Relaxed structures: Fddd RuAl2(101) on C2/m As2Te3(100)

2 cells of RuAl2(101) on 2 of As2Te3(100), with [010] along [010]; the film is strained by +1.0% and +0.7% in the plane and −0.2% along its normal. The learned potential PET-MAD placed the film on the substrate, for up to three pairs of terminations. DFT then relaxed up to 6 Å on each side of the interface, with the rest of the substrate held and the rest of the film rigid, and the same atoms of each slab alone.

The interface (88 Al, 32 As, 44 Ru and 48 Te atoms), relaxed in r2SCAN+rVV10:
212
Lattice="8.0433 0 0 0 10.0225 0 0 0 64.8" pbc="T T F"
Te 2.009 5.13 6.845
Te 6.031 5.13 6.845
As -0.001 6.503 8.045
As 4.021 6.503 8.045
Te 4.013 1.828 8.259
Te 8.034 1.828 8.259
As 2.002 3.485 9.385
As 6.023 3.485 9.385
Te 2.004 8.779 9.693
Te 6.026 8.779 9.693
Te 4.019 5.363 10.409
Te 8.041 5.363 10.409
As 4.012 0.605 10.72
As 8.034 0.605 10.72
Te 2.004 2.265 11.84
Te 6.026 2.265 11.84
As 2.011 7.554 12.015
As 6.032 7.554 12.015
Te 0 8.959 13.223
Te 4.022 8.959 13.223
Te 0 4.615 14.214
Te 4.022 4.615 14.214
As 2.011 6.02 15.421
As 6.032 6.02 15.421
Te 2.011 1.298 15.597
Te 6.032 1.298 15.597
As 0 2.949 16.706
As 4.022 2.949 16.706
Te 0 8.182 16.976
Te 4.022 8.182 16.976
Te 2.011 4.8 17.764
Te 6.032 4.8 17.764
As 2.011 0.011 18.033
As 6.032 0.011 18.033
Te 0 1.662 19.142
Te 4.022 1.662 19.142
As 0 6.962 19.318
As 4.022 6.962 19.318
Te 2.011 8.367 20.525
Te 6.032 8.367 20.525
Te 2.011 4.023 21.517
Te 6.032 4.023 21.517
As 0 5.428 22.724
As 4.022 5.428 22.724
Te 0 0.706 22.9
Te 4.022 0.706 22.9
As 2.011 2.357 24.009
As 6.032 2.357 24.009
Te 2.011 7.59 24.279
Te 6.032 7.59 24.279
Te 0 4.208 25.066
Te 4.022 4.208 25.066
As 0 9.442 25.336
As 4.022 9.442 25.336
Te 2.011 1.07 26.445
Te 6.032 1.07 26.445
As 2.011 6.37 26.621
As 6.032 6.37 26.621
Te 0 7.775 27.828
Te 4.022 7.775 27.828
Te 0 3.431 28.82
Te 4.022 3.431 28.82
Te 2.028 0.243 29.741
As 5.996 4.882 29.868
Te 6.043 0.11 30.22
As 1.786 5.053 30.43
As 7.911 1.801 30.941
As 4.002 1.967 31.022
Te 0.142 6.862 31.663
Te 3.891 7.222 32.036
As 1.838 8.853 32.002
Te 6.018 3.714 32.194
Te 2.052 3.565 32.465
As 5.858 8.587 33.206
Te 4.644 0.246 34.904
Te 6.013 6.555 34.951
Te 0.807 1.243 35.194
Te 1.571 8.059 35.188
As 4.441 3.514 35.472
As 1.488 5.381 35.487
Al 7.732 6.941 37.111
Al 3.138 9.45 37.163
Al 6.053 9.545 37.159
Al 7.791 2.136 37.305
Al 3.102 4.488 37.286
Al 5.977 4.48 37.266
Al 4.811 6.996 37.271
Ru 0.478 9.426 37.305
Ru 2.397 1.974 37.371
Al 4.922 2.032 37.391
Ru 0.445 4.564 37.508
Ru 2.379 6.974 37.485
Ru 6.416 0.918 39.247
Al 1.008 0.939 39.339
Al 3.703 0.863 39.336
Ru 6.372 5.93 39.314
Ru 4.446 8.444 39.282
Al 7.107 8.375 39.281
Al 1.749 3.446 39.38
Ru 4.392 3.373 39.429
Al 7.045 3.425 39.405
Al 3.756 5.874 39.384
Al 1.014 5.974 39.417
Al 1.781 8.471 39.383
Ru 0.364 2.292 41.418
Al 3.028 2.297 41.422
Al 5.761 2.295 41.425
Al 5.06 4.81 41.429
Al 7.798 4.816 41.443
Ru 0.37 7.325 41.428
Al 3.032 7.31 41.431
Al 5.784 7.319 41.392
Ru 2.397 9.819 41.41
Al 5.034 9.812 41.398
Al 7.776 9.812 41.404
Ru 2.393 4.808 41.452
Al 1.746 1.188 43.481
Ru 4.399 1.188 43.48
Al 7.042 1.188 43.485
Al 1.022 3.692 43.481
Al 3.773 3.697 43.485
Ru 6.414 3.693 43.481
Al 1.746 6.199 43.481
Ru 4.399 6.199 43.48
Al 7.042 6.199 43.485
Al 1.022 8.704 43.481
Al 3.773 8.708 43.485
Ru 6.414 8.705 43.481
Ru 0.378 0.07 45.547
Al 5.768 0.071 45.548
Ru 2.393 2.576 45.547
Al 5.043 2.575 45.548
Ru 0.378 5.082 45.547
Al 5.768 5.082 45.548
Ru 2.393 7.587 45.547
Al 5.043 7.586 45.548
Al 3.02 0.071 45.552
Al 7.794 2.579 45.551
Al 3.02 5.082 45.552
Al 7.794 7.591 45.551
Al 1.022 1.458 47.615
Al 3.773 1.462 47.618
Ru 6.414 1.458 47.614
Al 1.746 3.965 47.614
Ru 4.399 3.964 47.614
Al 7.042 3.965 47.618
Al 1.022 6.469 47.615
Al 3.773 6.473 47.618
Ru 6.414 6.47 47.614
Al 1.746 8.976 47.614
Ru 4.399 8.975 47.614
Al 7.042 8.976 47.618
Ru 2.393 0.341 49.681
Al 5.043 0.34 49.681
Al 7.794 0.344 49.685
Ru 0.378 2.847 49.68
Al 3.02 2.847 49.685
Al 5.768 2.847 49.681
Ru 2.393 5.352 49.681
Al 5.043 5.351 49.681
Al 7.794 5.356 49.685
Ru 0.378 7.858 49.68
Al 3.02 7.858 49.685
Al 5.768 7.858 49.681
Al 1.746 1.73 51.747
Ru 4.399 1.729 51.747
Al 1.022 4.234 51.748
Ru 6.414 4.235 51.747
Al 1.746 6.741 51.747
Ru 4.399 6.74 51.747
Al 1.022 9.245 51.748
Ru 6.414 9.246 51.747
Al 7.042 1.73 51.752
Al 3.773 4.238 51.751
Al 7.042 6.741 51.752
Al 3.773 9.25 51.751
Ru 0.378 0.615 53.782
Al 3.032 0.623 53.828
Al 5.764 0.574 53.821
Ru 2.389 3.121 53.781
Al 5.044 3.08 53.823
Al 7.777 3.128 53.828
Ru 0.378 5.627 53.782
Al 3.032 5.634 53.828
Al 5.764 5.586 53.821
Ru 2.389 8.132 53.781
Al 5.044 8.091 53.823
Al 7.777 8.139 53.828
Ru 6.394 2.001 55.833
Ru 4.414 4.506 55.834
Ru 6.394 7.012 55.833
Ru 4.414 9.518 55.834
Al 0.999 1.966 55.861
Al 3.728 2.046 55.925
Al 1.764 4.471 55.86
Al 7.077 4.551 55.922
Al 0.999 6.977 55.861
Al 3.728 7.057 55.925
Al 1.764 9.482 55.86
Al 7.077 9.563 55.922
Ru 2.364 0.924 57.764
Ru 0.394 3.429 57.763
Ru 2.364 5.935 57.764
Ru 0.394 8.441 57.763
Al 4.855 0.827 57.97
Al 5.94 3.332 57.961
Al 4.855 5.838 57.97
Al 5.94 8.343 57.961
Al 7.832 0.943 58.083
Al 2.969 3.447 58.088
Al 7.832 5.954 58.083
Al 2.969 8.458 58.088

The strained slab of Fddd RuAl2(101) alone (88 Al and 44 Ru atoms), relaxed in r2SCAN+rVV10:
132
Lattice="8.0433 0 0 0 10.0225 0 0 0 34.56" pbc="T T F"
Al 7.855 1.945 6.807
Al 2.942 4.451 6.807
Al 7.856 6.956 6.807
Al 2.942 9.462 6.807
Al 4.859 2.083 6.979
Al 5.938 4.589 6.979
Al 4.859 7.094 6.979
Al 5.938 9.6 6.979
Ru 2.351 1.958 7.109
Ru 0.403 4.464 7.109
Ru 2.351 6.97 7.109
Ru 0.403 9.475 7.109
Al 0.985 0.939 9.04
Al 3.713 0.868 8.978
Ru 6.38 0.92 9.046
Al 1.77 3.445 9.04
Ru 4.418 3.426 9.046
Al 7.085 3.373 8.978
Al 3.713 5.879 8.978
Ru 6.38 5.931 9.046
Al 0.985 5.95 9.04
Ru 4.418 8.437 9.046
Al 7.085 8.384 8.978
Al 1.77 8.456 9.04
Ru 0.372 2.321 11.094
Al 3.037 2.312 11.079
Al 5.772 2.35 11.077
Ru 2.384 4.827 11.094
Al 7.763 4.817 11.078
Al 5.027 4.856 11.076
Ru 0.372 7.332 11.094
Al 3.037 7.323 11.079
Al 5.772 7.361 11.077
Ru 2.383 9.838 11.093
Al 7.763 9.828 11.078
Al 5.027 9.867 11.076
Al 1.739 1.212 13.145
Ru 4.393 1.212 13.144
Al 7.035 1.212 13.149
Al 1.015 3.716 13.145
Al 3.766 3.721 13.149
Ru 6.408 3.717 13.145
Al 1.739 6.223 13.145
Ru 4.393 6.223 13.144
Al 7.035 6.223 13.149
Al 1.015 8.727 13.145
Al 3.766 8.732 13.149
Ru 6.408 8.729 13.145
Ru 0.371 0.094 15.211
Al 3.013 0.095 15.216
Al 5.761 0.095 15.211
Ru 2.386 2.6 15.211
Al 5.036 2.599 15.212
Al 7.788 2.603 15.215
Ru 0.371 5.105 15.211
Al 3.013 5.106 15.216
Al 5.761 5.106 15.211
Ru 2.386 7.611 15.211
Al 5.036 7.61 15.212
Al 7.788 7.614 15.215
Al 1.015 1.481 17.279
Al 3.766 1.486 17.282
Ru 6.408 1.482 17.278
Al 1.739 3.989 17.278
Ru 4.393 3.988 17.277
Al 7.035 3.989 17.282
Al 1.015 6.493 17.279
Al 3.766 6.497 17.282
Ru 6.408 6.494 17.278
Al 1.739 9 17.278
Ru 4.393 8.999 17.277
Al 7.035 9 17.282
Ru 2.386 0.365 19.344
Al 5.036 0.364 19.345
Al 7.788 0.368 19.349
Ru 0.371 2.87 19.344
Al 3.013 2.871 19.349
Al 5.761 2.871 19.345
Ru 2.386 5.376 19.344
Al 5.036 5.375 19.345
Al 7.788 5.38 19.349
Ru 0.371 7.882 19.344
Al 3.013 7.882 19.349
Al 5.761 7.882 19.345
Al 1.739 1.754 21.411
Ru 4.393 1.753 21.411
Al 7.035 1.754 21.416
Al 1.015 4.258 21.412
Al 3.766 4.262 21.415
Ru 6.408 4.259 21.411
Al 1.739 6.765 21.411
Ru 4.393 6.764 21.411
Al 7.035 6.765 21.416
Al 1.015 9.269 21.412
Al 3.766 9.274 21.415
Ru 6.408 9.27 21.411
Ru 0.371 0.639 23.446
Ru 2.383 3.145 23.445
Ru 0.371 5.65 23.446
Ru 2.383 8.156 23.445
Al 3.025 0.647 23.492
Al 5.757 0.598 23.485
Al 5.037 3.104 23.487
Al 7.77 3.152 23.492
Al 5.757 5.609 23.485
Al 3.025 5.658 23.492
Al 5.037 8.115 23.487
Al 7.77 8.163 23.492
Al 0.992 1.99 25.525
Ru 6.387 2.025 25.497
Al 1.757 4.495 25.523
Ru 4.407 4.53 25.498
Al 0.992 7.001 25.525
Ru 6.387 7.036 25.497
Al 1.757 9.506 25.523
Ru 4.407 9.541 25.498
Al 3.721 2.07 25.589
Al 7.071 4.575 25.586
Al 3.721 7.081 25.589
Al 7.071 9.586 25.586
Ru 2.357 0.948 27.428
Ru 0.387 3.453 27.427
Ru 2.357 5.959 27.428
Ru 0.387 8.465 27.427
Al 4.848 0.851 27.634
Al 5.933 3.356 27.625
Al 4.848 5.862 27.634
Al 5.933 8.367 27.625
Al 7.825 0.967 27.747
Al 7.825 5.978 27.747
Al 2.963 3.471 27.752
Al 2.963 8.482 27.752
